Relaxed structures from a DFT study of interstitial H near the interface of amorphous HfO2 on amorphous In3GaZn2O8

They can include metastable forms and reference structures, such as a clean host or a free molecule. Learned potentials proposed many of the starting structures, and made any amorphous part.

A periodic cell (Ga10HHf40In30O160Zn20, net moment 1 μB), relaxed in r2SCAN:
261
Lattice="11 0 0 0 11 0 0 0 26.6804" pbc="T T T"
O 4.35 5.677 0.326
In 1.74 9.246 0.309
O 5.191 10.858 0.402
Zn 6.024 1.611 0.707
Ga 0.793 4.08 0.745
O 3.502 8.232 0.692
O 10.445 5.366 0.852
In 9.639 1.809 0.973
O 0.376 7.775 1.132
O 6.955 5.201 1.442
Zn 6.9 7.382 1.48
O 7.425 9.66 1.486
O 8.831 7.307 1.559
In 9.667 9.349 1.794
O 0.557 2.597 1.874
O 0.753 10.219 1.924
In 1.933 0.99 2.016
O 1.9 5.061 1.979
In 4.865 9.515 1.997
In 3.664 6.477 2.106
In 8.856 5.248 2.339
O 3.56 2.24 2.421
Zn 5.805 3.996 2.436
Ga 0.742 6.482 2.441
O 9.291 0.362 2.471
O 6.419 2.175 2.51
Zn 7.345 0.201 2.701
O 9.139 3.183 2.737
O 5.383 7.596 2.751
O 3.175 10.43 2.926
O 2.147 7.366 3.275
Zn 2.981 3.788 3.355
O 4.577 5.013 3.472
Zn 4.349 0.997 3.721
O 10.511 5.881 3.655
O 5.759 10.629 3.656
In 1.611 9.277 3.779
O 10.303 9.054 3.887
Zn 7.779 2.462 3.951
In 10.972 3.412 3.983
O 0.707 1.315 4.239
O 7.89 5.613 4.23
In 10.014 0.099 4.543
In 5.765 6.538 4.663
In 9.256 7.361 4.7
O 8.029 0.642 4.881
O 1.834 3.886 4.883
O 7.277 8.054 4.892
O 3.546 1.349 5.417
In 6.634 9.87 5.445
O 7.044 3.071 5.639
O 9.768 3.663 5.65
O 3.872 6.88 5.754
O 1.9 9.164 5.842
Ga 8.069 4.645 5.85
In 1.581 1.392 6.196
In 2.614 5.25 6.269
O 6.3 5.45 6.358
O 10.753 0.101 6.531
O 4.764 9.686 6.46
O 9.89 8.01 6.563
Ga 3.41 8.414 6.646
Ga 4.255 0.436 6.847
In 7.654 1.438 6.92
Zn 5.485 3.562 6.871
Zn 0.338 9.217 6.99
O 7.545 10.374 7.24
O 5.591 1.553 7.406
O 8.796 5.379 7.425
O 3.801 4.166 7.53
O 0.987 5.591 7.462
In 10.54 4.033 7.68
O 2.725 0.414 7.844
O 0.855 2.358 7.935
Ga 9.121 7.124 7.937
O 9.069 2.334 8.092
Zn 6.453 6.035 8.154
O 2.976 8.094 8.458
In 10.346 0.605 8.567
O 7.519 7.608 8.745
O 6.359 4.046 8.79
O 0.547 9.766 8.889
Zn 1.383 6.705 9.006
In 7.051 9.736 9.138
O 10.373 7.046 9.286
Zn 5.423 1.322 9.412
Zn 2.115 2.076 9.383
In 2.661 9.984 9.449
In 4.356 4.45 9.571
O 4.926 10.402 9.615
O 7.284 1.147 9.741
In 8.021 3.336 9.775
O 10.026 4.27 9.806
O 5.332 6.397 9.758
O 9.099 10.043 9.754
O 4.005 2.449 9.91
O 2.677 5.649 10.188
Ga 10.531 8.8 10.284
O 10.454 1.249 10.517
In 3.738 7.388 10.635
O 2.301 0.542 10.744
Ga 9.777 5.934 10.794
O 1.28 7.893 10.758
In 6.982 7.083 11.038
O 1.656 3.033 11.187
O 7.982 5.278 11.174
O 6.594 9.108 11.163
In 8.579 0.576 11.277
O 9.144 7.683 11.347
In 10.617 3.076 11.622
O 3.475 9.17 11.597
Ga 5.102 10.145 11.588
O 8.502 2.706 11.788
Zn 0.766 0.397 11.856
In 3.56 1.962 11.956
O 4.048 4.099 12.091
In 2.046 4.874 12.079
O 10.832 9.699 12.082
O 5.419 0.906 12.25
O 10.865 5.271 12.18
O 5.251 6.832 12.463
In 1.375 8.352 12.8
Zn 8.089 4.256 12.913
O 8.063 10.689 13.044
In 9.131 8.8 13.122
O 10.801 1.512 13.157
Ga 4.988 5.169 13.213
O 2.266 6.497 13.448
O 2.597 1.001 13.572
O 5.183 9.864 13.673
O 6.408 4.169 13.763
O 1.219 3.915 13.939
O 10.688 7.574 13.936
Zn 5.812 8.036 13.947
O 7.672 7.675 14.017
Hf 6.356 0.424 14.2
O 9.256 4.652 14.402
Hf 0.073 5.657 14.384
Zn 3.371 10.383 14.352
Zn 9.775 0.727 14.687
Hf 1.176 2.056 14.679
O 2.248 8.785 14.722
O 4.332 5.325 14.973
O 5.212 1.956 15.067
O 8.072 0.444 15.392
Hf 3.118 6.965 15.38
O 0.469 10.949 15.383
Zn 8.307 6.723 15.517
O 10.425 2.432 15.677
Hf 5.829 3.922 15.725
O 4.882 7.988 15.668
O 1.525 5.843 15.954
O 2.468 2.408 16.215
O 5.843 10.785 16.174
O 7.498 2.828 16.346
O 10.027 5.994 16.265
O 3.108 10.759 16.305
Hf 9.267 3.903 16.396
O 6.968 5.467 16.357
Hf 1.362 9.75 16.645
Hf 4.343 1.248 16.824
O 7.641 7.962 17.022
Hf 5.808 8.948 17.18
Hf 7.785 0.943 17.305
O 4.684 3.432 17.322
O 2.515 7.839 17.332
O 10.807 8.315 17.379
O 0.116 4.116 17.609
O 9.478 10.694 17.644
Hf 0.629 6.442 17.692
Hf 1.998 3.336 17.896
O 8.618 4.653 18.202
O 5.944 1.301 18.311
O 9.223 2.076 18.259
Hf 7.075 6.03 18.321
Hf 9.033 8.822 18.312
O 5.301 7.396 18.412
O 4.492 9.906 18.532
O 7.224 10.043 18.519
O 1.293 10.67 18.474
O 3.359 1.916 18.666
O 2.183 5.174 18.754
O 0.888 2.134 19.109
Hf 10.479 0.562 19.215
O 5.977 4.837 19.345
Hf 3.575 8.148 19.31
Hf 5.226 3.023 19.415
Hf 10.033 3.669 19.418
O 10.668 5.866 19.521
O 8.349 7.193 19.467
O 1.45 7.706 19.74
O 9.995 9.487 19.998
Hf 5.914 10.716 20.031
Hf 2.497 0.667 20.052
O 6.794 2.458 20.527
Hf 1.515 5.765 20.646
O 4.508 1.045 20.712
O 9.818 1.927 20.689
O 8.703 4.507 20.718
O 3.608 6.615 20.659
O 2.726 9.693 20.71
O 5.129 9.063 20.921
O 0.64 0.178 20.996
O 0.467 3.982 21.045
O 4.254 3.7 21.119
Hf 9.291 6.349 21.12
Hf 0.702 9.078 21.174
O 7.348 10.706 21.398
O 2.287 1.916 21.699
O 0.095 6.966 21.904
Hf 7.483 3.514 21.979
Hf 0.293 2.13 22.071
O 8.017 7.621 22.06
Hf 4.384 5.497 22.18
O 6.394 5.219 22.349
O 2.259 5.633 22.543
Hf 4.114 2.142 22.609
Hf 3.925 9.123 22.55
Hf 8.219 9.526 22.636
O 1.966 8.566 22.812
O 10.236 9.375 22.795
O 4.196 0.026 23.089
O 8.832 5.371 23.07
O 8.961 2.596 23.19
O 6.193 2.397 23.304
O 4.818 7.352 23.257
O 4.037 4.054 23.62
O 0.586 0.658 23.725
O 0.461 3.242 23.803
Hf 7.224 6.607 23.753
Hf 1.328 6.883 23.796
O 7.248 8.668 24.229
O 8.652 10.887 24.244
O 3.19 1.821 24.515
Hf 9.755 4.191 24.5
Hf 7.631 1.661 24.56
Hf 10.531 10.204 24.698
O 3.792 9.181 24.822
O 6.162 0.228 24.873
O 10.911 5.912 24.872
O 5.744 5.784 24.979
O 2.803 6.279 25.044
Hf 4.125 0.108 25.219
H 5.556 2.853 25.189
Hf 1.166 1.862 25.268
O 0.603 8.476 25.258
O 8.007 3.521 25.367
O 8.365 6.284 25.478
Hf 3.731 4.416 25.555
Hf 4.507 7.392 25.588
O 5.292 3.019 26.117
Hf 7.229 9.862 26.084
O 10.827 0.534 26.205
O 10.56 3.089 26.158
O 9.265 9.135 26.208
O 2.12 3.528 26.253
Zn 6.952 4.897 26.251
Hf 10.016 7.096 26.35
O 2.407 0.282 26.467
O 6.106 8.197 26.528
O 7.854 1.073 26.612

A periodic cell (Ga10HHf40In30O160Zn20, charge -1), relaxed in r2SCAN:
261
Lattice="11 0 0 0 11 0 0 0 26.6804" pbc="T T T"
O 4.349 5.716 0.293
In 1.745 9.272 0.305
O 5.068 10.98 0.456
Ga 0.831 4.064 0.741
O 3.504 8.246 0.676
O 10.489 5.356 0.854
In 9.655 1.808 0.998
Zn 5.037 1.851 1.07
O 0.438 7.746 1.113
O 6.984 5.27 1.42
Zn 6.913 7.376 1.438
O 7.434 9.647 1.447
O 8.864 7.314 1.522
In 9.642 9.352 1.814
O 0.551 2.615 1.899
O 0.726 10.19 1.925
O 1.949 5.029 1.972
In 4.848 9.51 1.961
In 3.688 6.478 2.089
In 1.796 0.967 2.271
In 8.879 5.253 2.314
Zn 7.254 0.358 2.367
O 3.55 2.154 2.409
Ga 0.767 6.445 2.419
O 9.255 0.365 2.491
O 6.396 2.215 2.5
Zn 5.955 4.081 2.521
O 9.113 3.184 2.746
O 5.398 7.602 2.735
O 3.145 10.39 2.986
Zn 3.03 3.789 3.342
O 2.163 7.31 3.293
O 4.597 5.011 3.47
O 10.534 5.85 3.646
O 5.808 10.654 3.555
Zn 4.337 0.888 3.801
In 1.586 9.197 3.815
O 10.301 9.034 3.895
Zn 7.753 2.409 3.964
In 10.951 3.469 3.995
O 0.696 1.313 4.232
O 7.889 5.612 4.211
In 9.982 0.085 4.553
In 5.765 6.579 4.668
In 9.255 7.349 4.711
O 8.029 0.673 4.943
O 1.856 3.859 4.866
O 7.284 8.067 4.909
O 3.539 1.39 5.43
In 6.666 9.922 5.373
O 7.034 3.086 5.652
O 9.767 3.69 5.674
Ga 8.061 4.655 5.847
O 3.882 6.891 5.763
O 1.899 9.142 5.877
In 1.569 1.424 6.206
In 2.609 5.26 6.243
O 6.3 5.471 6.354
O 4.767 9.719 6.401
O 10.763 0.121 6.534
O 9.886 8.024 6.574
Ga 3.434 8.429 6.652
Ga 4.258 0.45 6.849
In 7.64 1.451 6.948
Zn 5.475 3.582 6.851
Zn 0.332 9.231 7
O 7.509 10.378 7.24
O 5.574 1.577 7.426
O 8.779 5.394 7.438
O 3.79 4.176 7.518
O 0.986 5.604 7.452
In 10.532 4.054 7.691
O 2.726 0.437 7.845
Ga 9.113 7.139 7.942
O 0.847 2.377 7.955
O 9.062 2.353 8.113
Zn 6.456 6.047 8.151
O 2.999 8.115 8.476
In 10.34 0.624 8.567
O 6.351 4.066 8.793
O 7.516 7.616 8.77
O 0.544 9.784 8.902
Zn 1.376 6.711 8.996
In 7.042 9.745 9.134
O 10.369 7.06 9.293
Zn 5.407 1.334 9.417
Zn 2.113 2.099 9.393
In 2.653 10.012 9.441
In 4.348 4.468 9.548
O 4.905 10.412 9.632
O 7.268 1.161 9.747
In 8.01 3.355 9.779
O 10.022 4.289 9.82
O 5.326 6.413 9.76
O 9.092 10.054 9.76
O 3.999 2.471 9.927
O 2.673 5.657 10.185
Ga 10.528 8.814 10.285
O 10.446 1.261 10.523
In 3.723 7.42 10.597
O 2.304 0.556 10.755
Ga 9.773 5.952 10.801
O 1.283 7.899 10.755
In 6.975 7.101 11.031
O 1.648 3.044 11.202
O 7.977 5.295 11.184
O 6.592 9.131 11.174
In 8.567 0.586 11.271
O 9.14 7.698 11.357
In 10.608 3.091 11.62
O 3.469 9.17 11.637
Ga 5.09 10.155 11.595
Zn 0.757 0.411 11.848
O 8.493 2.717 11.794
In 3.556 1.979 11.967
O 4.035 4.108 12.121
In 2.044 4.892 12.074
O 10.838 9.71 12.083
O 10.866 5.291 12.187
O 5.414 0.916 12.265
O 5.265 6.841 12.478
In 1.395 8.373 12.792
Zn 8.079 4.271 12.911
In 9.138 8.817 13.126
O 8.074 10.714 13.056
O 10.798 1.525 13.156
Ga 4.989 5.181 13.22
O 2.253 6.506 13.461
O 2.595 1.015 13.584
O 5.186 9.878 13.695
O 6.405 4.174 13.777
O 1.211 3.928 13.948
O 10.701 7.599 13.939
Zn 5.817 8.046 13.949
O 7.681 7.713 14.046
Hf 6.354 0.439 14.203
O 9.254 4.672 14.395
Hf 0.081 5.682 14.379
Zn 3.37 10.396 14.353
Zn 9.762 0.727 14.668
Hf 1.165 2.069 14.673
O 2.248 8.8 14.728
O 4.33 5.336 14.984
O 5.205 1.967 15.079
O 8.065 0.456 15.399
Hf 3.117 6.978 15.382
O 0.453 10.947 15.378
Zn 8.311 6.736 15.526
O 10.41 2.425 15.677
Hf 5.817 3.936 15.736
O 4.881 8 15.672
O 1.53 5.85 15.956
O 2.464 2.419 16.207
O 5.845 10.804 16.193
O 7.492 2.843 16.349
O 10.035 6.013 16.255
O 3.098 10.773 16.311
Hf 9.265 3.915 16.367
O 6.951 5.487 16.361
Hf 1.353 9.759 16.637
Hf 4.337 1.256 16.831
O 7.638 7.971 17.031
Hf 5.805 8.955 17.183
Hf 7.769 0.952 17.307
O 4.671 3.439 17.337
O 2.507 7.848 17.328
O 10.803 8.331 17.38
O 0.116 4.119 17.582
Hf 0.639 6.463 17.688
O 9.462 10.709 17.652
Hf 1.995 3.342 17.886
O 8.632 4.674 18.165
O 5.935 1.315 18.331
O 9.193 2.083 18.283
Hf 7.083 6.034 18.327
Hf 9.028 8.83 18.316
O 5.305 7.403 18.416
O 4.485 9.917 18.523
O 7.214 10.052 18.534
O 1.259 10.692 18.467
O 3.331 1.916 18.659
O 2.183 5.173 18.745
O 0.848 2.152 19.104
Hf 10.44 0.579 19.23
Hf 3.582 8.159 19.326
Hf 5.212 3.03 19.435
Hf 10.052 3.69 19.388
O 5.992 4.829 19.355
O 10.681 5.871 19.5
O 8.358 7.199 19.467
O 1.462 7.707 19.737
Hf 2.444 0.665 20.028
O 9.984 9.489 20
Hf 5.893 10.726 20.034
O 6.74 2.428 20.606
O 8.668 4.541 20.631
Hf 1.533 5.763 20.645
O 3.624 6.606 20.64
O 4.454 1.042 20.699
O 9.751 1.976 20.718
O 2.699 9.716 20.702
O 5.094 9.059 20.897
O 0.594 0.194 20.993
O 0.434 4.001 21.048
O 4.185 3.703 21.089
Hf 9.32 6.35 21.116
Hf 0.695 9.076 21.181
O 7.309 10.673 21.418
O 2.219 1.926 21.687
Hf 7.63 3.493 21.947
O 0.121 6.967 21.886
Hf 0.223 2.145 22.114
O 8.047 7.588 22.072
Hf 4.418 5.502 22.168
O 6.432 5.126 22.381
O 2.294 5.61 22.528
Hf 3.994 2.121 22.555
Hf 3.928 9.121 22.566
Hf 8.22 9.506 22.65
O 1.982 8.562 22.802
O 10.239 9.369 22.783
O 8.891 5.296 23.013
O 4.201 0.048 23.061
O 4.825 7.332 23.218
O 8.953 2.549 23.266
O 6.166 2.508 23.375
O 4.126 4.036 23.607
O 0.57 0.669 23.709
O 0.449 3.256 23.812
H 5.758 3.296 23.798
Hf 7.293 6.549 23.785
Hf 1.375 6.862 23.812
O 7.279 8.618 24.233
O 8.653 10.87 24.239
O 3.191 1.844 24.489
Hf 9.752 4.216 24.569
Hf 7.634 1.635 24.741
Hf 10.542 10.197 24.698
O 3.86 9.188 24.783
O 6.182 0.208 24.875
O 10.979 5.885 24.887
O 5.801 5.783 24.984
O 2.84 6.286 25.014
Hf 4.138 0.126 25.211
O 0.619 8.465 25.236
Hf 1.172 1.836 25.285
O 8.015 3.519 25.429
O 8.477 6.219 25.413
Hf 3.816 4.313 25.585
Hf 4.525 7.371 25.57
Hf 7.292 9.853 26.068
O 10.836 0.511 26.2
O 10.579 3.067 26.173
O 9.293 9.11 26.18
O 2.378 0.242 26.34
O 5.251 3.114 26.299
O 2.144 3.493 26.255
Zn 6.718 4.631 26.325
Hf 10.066 7.099 26.344
O 6.093 8.24 26.524
O 7.987 0.95 26.615

A periodic cell (Ga10HHf40In30O160Zn20, charge -1), relaxed in r2SCAN:
261
Lattice="11 0 0 0 11 0 0 0 26.6804" pbc="T T T"
O 4.343 5.71 0.298
In 1.726 9.265 0.296
O 4.999 10.986 0.475
Ga 0.8 4.067 0.733
O 3.494 8.251 0.681
O 10.46 5.367 0.85
In 9.607 1.826 0.953
O 0.427 7.743 1.093
Zn 4.975 1.794 1.158
O 6.978 5.312 1.408
O 7.415 9.665 1.437
O 8.86 7.344 1.539
Zn 6.914 7.452 1.455
In 9.633 9.377 1.804
O 0.517 2.621 1.892
O 0.711 10.186 1.917
O 1.928 5.035 1.957
In 4.81 9.524 1.984
In 3.675 6.486 2.089
In 1.741 0.972 2.3
In 8.864 5.275 2.323
Zn 7.242 0.373 2.362
O 3.505 2.156 2.436
Ga 0.749 6.45 2.406
O 9.242 0.389 2.478
O 6.391 2.249 2.461
Zn 5.954 4.115 2.487
O 9.089 3.204 2.742
O 5.38 7.62 2.736
O 3.109 10.399 3.014
Zn 3.01 3.814 3.341
O 2.144 7.315 3.284
O 4.591 5.02 3.457
O 10.52 5.869 3.645
O 5.783 10.688 3.551
Zn 4.281 0.875 3.843
In 1.555 9.191 3.827
O 10.282 9.053 3.896
Zn 7.727 2.43 3.955
In 10.93 3.483 3.993
O 0.67 1.329 4.245
O 7.874 5.627 4.218
In 9.954 0.1 4.552
In 5.751 6.589 4.671
In 9.236 7.367 4.707
O 8.002 0.689 4.933
O 1.835 3.89 4.854
O 7.265 8.089 4.889
In 6.644 9.938 5.371
O 3.511 1.408 5.465
O 7.018 3.096 5.652
O 9.753 3.698 5.676
O 3.865 6.901 5.758
Ga 8.049 4.664 5.852
O 1.881 9.145 5.886
In 1.541 1.401 6.225
In 2.596 5.266 6.247
O 6.29 5.484 6.357
O 4.747 9.731 6.396
O 10.735 0.118 6.538
O 9.87 8.022 6.574
Ga 3.42 8.434 6.659
Ga 4.242 0.456 6.878
In 7.628 1.461 6.948
Zn 5.463 3.588 6.856
Zn 0.314 9.229 7.008
O 7.497 10.386 7.236
O 5.564 1.584 7.432
O 8.766 5.39 7.449
O 3.783 4.19 7.523
O 0.976 5.606 7.46
In 10.523 4.054 7.695
O 2.706 0.425 7.863
Ga 9.107 7.135 7.947
O 0.834 2.374 7.962
O 9.054 2.355 8.112
Zn 6.448 6.047 8.157
O 2.995 8.112 8.48
In 10.322 0.62 8.576
O 6.345 4.063 8.795
O 7.511 7.618 8.77
O 0.532 9.782 8.906
Zn 1.376 6.713 9.003
In 7.034 9.745 9.131
O 10.366 7.058 9.295
Zn 5.408 1.338 9.429
Zn 2.101 2.089 9.4
In 2.642 9.998 9.462
In 4.342 4.465 9.556
O 4.905 10.416 9.626
O 7.269 1.167 9.748
In 8.007 3.359 9.785
O 10.021 4.286 9.824
O 5.325 6.407 9.764
O 9.082 10.055 9.762
O 3.99 2.468 9.924
O 2.668 5.659 10.191
Ga 10.52 8.812 10.291
O 10.441 1.257 10.531
In 3.729 7.409 10.616
O 2.297 0.553 10.764
Ga 9.774 5.949 10.805
O 1.276 7.905 10.759
In 6.977 7.099 11.034
O 1.645 3.043 11.204
O 7.979 5.295 11.188
O 6.584 9.125 11.166
In 8.559 0.588 11.277
O 9.142 7.698 11.358
In 10.606 3.087 11.628
O 3.465 9.174 11.622
Ga 5.09 10.155 11.593
O 8.491 2.718 11.8
Zn 0.753 0.41 11.862
In 3.555 1.977 11.968
O 4.037 4.109 12.113
In 2.042 4.888 12.081
O 10.832 9.709 12.091
O 10.863 5.287 12.193
O 5.415 0.918 12.257
O 5.255 6.84 12.471
In 1.386 8.367 12.8
Zn 8.091 4.274 12.921
O 8.061 10.701 13.05
In 9.136 8.814 13.131
O 10.801 1.527 13.167
Ga 4.988 5.179 13.219
O 2.261 6.505 13.458
O 2.601 1.016 13.587
O 5.185 9.875 13.676
O 6.409 4.177 13.767
O 10.696 7.59 13.947
Zn 5.817 8.046 13.94
O 1.219 3.928 13.951
O 7.678 7.694 14.03
Hf 6.36 0.433 14.201
O 9.258 4.67 14.41
Hf 0.082 5.673 14.39
Zn 3.375 10.393 14.353
Zn 9.778 0.735 14.688
Hf 1.178 2.068 14.686
O 2.254 8.796 14.726
O 4.338 5.333 14.984
O 5.22 1.966 15.071
O 8.078 0.446 15.397
Hf 3.125 6.975 15.381
O 0.473 10.957 15.384
Zn 8.32 6.726 15.514
O 10.424 2.436 15.684
Hf 5.837 3.929 15.729
O 4.891 7.995 15.663
O 1.535 5.853 15.96
O 2.475 2.418 16.217
O 5.844 10.789 16.167
O 7.508 2.835 16.349
O 10.039 6.003 16.273
O 3.111 10.771 16.305
Hf 9.276 3.914 16.4
O 6.983 5.471 16.357
Hf 1.368 9.759 16.645
Hf 4.353 1.252 16.826
O 7.657 7.965 17.018
Hf 5.824 8.953 17.169
Hf 7.802 0.95 17.309
O 4.691 3.438 17.325
O 2.529 7.848 17.328
O 10.82 8.322 17.377
O 0.129 4.117 17.608
O 9.497 10.702 17.643
Hf 0.643 6.45 17.699
Hf 2.014 3.341 17.901
O 8.63 4.655 18.205
O 5.958 1.304 18.304
O 9.233 2.078 18.271
Hf 7.092 6.037 18.32
Hf 9.046 8.829 18.308
O 5.319 7.402 18.401
O 4.508 9.911 18.513
O 7.24 10.05 18.502
O 1.302 10.676 18.472
O 3.373 1.917 18.664
O 2.2 5.182 18.747
O 0.902 2.139 19.111
Hf 10.493 0.567 19.221
O 5.986 4.849 19.34
Hf 3.591 8.154 19.299
Hf 5.248 3.027 19.417
Hf 10.051 3.669 19.423
O 10.681 5.863 19.516
O 8.371 7.195 19.46
O 1.46 7.706 19.724
O 10.002 9.497 19.994
Hf 5.926 10.716 20.018
Hf 2.517 0.675 20.059
O 6.818 2.466 20.519
Hf 1.533 5.769 20.644
O 3.624 6.622 20.643
O 4.532 1.048 20.703
O 9.84 1.932 20.702
O 8.716 4.497 20.718
O 2.745 9.694 20.688
O 5.144 9.059 20.895
O 0.662 0.178 20.992
O 0.492 3.989 21.038
O 4.27 3.697 21.108
Hf 9.306 6.337 21.12
Hf 0.719 9.082 21.161
O 7.371 10.697 21.364
O 2.314 1.918 21.703
O 0.109 6.961 21.893
Hf 7.509 3.493 21.999
O 8.033 7.608 22.043
Hf 0.325 2.138 22.081
Hf 4.412 5.501 22.162
O 6.418 5.2 22.349
O 2.284 5.644 22.531
Hf 3.943 9.109 22.535
Hf 4.161 2.143 22.615
Hf 8.248 9.521 22.605
O 1.982 8.564 22.782
O 10.262 9.373 22.769
O 4.203 0.015 23.064
O 8.852 5.359 23.066
O 8.973 2.593 23.223
O 4.86 7.343 23.223
O 6.212 2.369 23.289
O 4.062 4.065 23.601
O 0.611 0.668 23.706
Hf 7.244 6.605 23.75
O 0.481 3.248 23.801
Hf 1.33 6.891 23.784
O 7.287 8.667 24.202
O 8.664 10.883 24.196
O 3.267 1.841 24.531
Hf 9.767 4.182 24.51
Hf 7.636 1.65 24.614
Hf 10.549 10.214 24.678
O 3.804 9.149 24.77
O 6.155 0.225 24.912
O 10.929 5.904 24.864
O 5.759 5.793 24.974
O 2.808 6.298 25.019
Hf 4.114 0.072 25.201
O 0.607 8.471 25.22
Hf 1.192 1.833 25.283
O 8.017 3.509 25.404
H 5.411 2.608 25.507
Hf 3.714 4.446 25.52
O 8.384 6.281 25.466
Hf 4.527 7.401 25.585
Hf 7.31 9.892 26.048
O 10.824 0.536 26.182
O 10.584 3.084 26.154
O 2.135 3.518 26.245
Zn 6.931 4.867 26.247
O 9.3 9.133 26.175
O 2.347 0.216 26.306
O 5.204 3.107 26.312
Hf 10.038 7.107 26.334
O 6.094 8.266 26.496
O 7.967 0.956 26.565
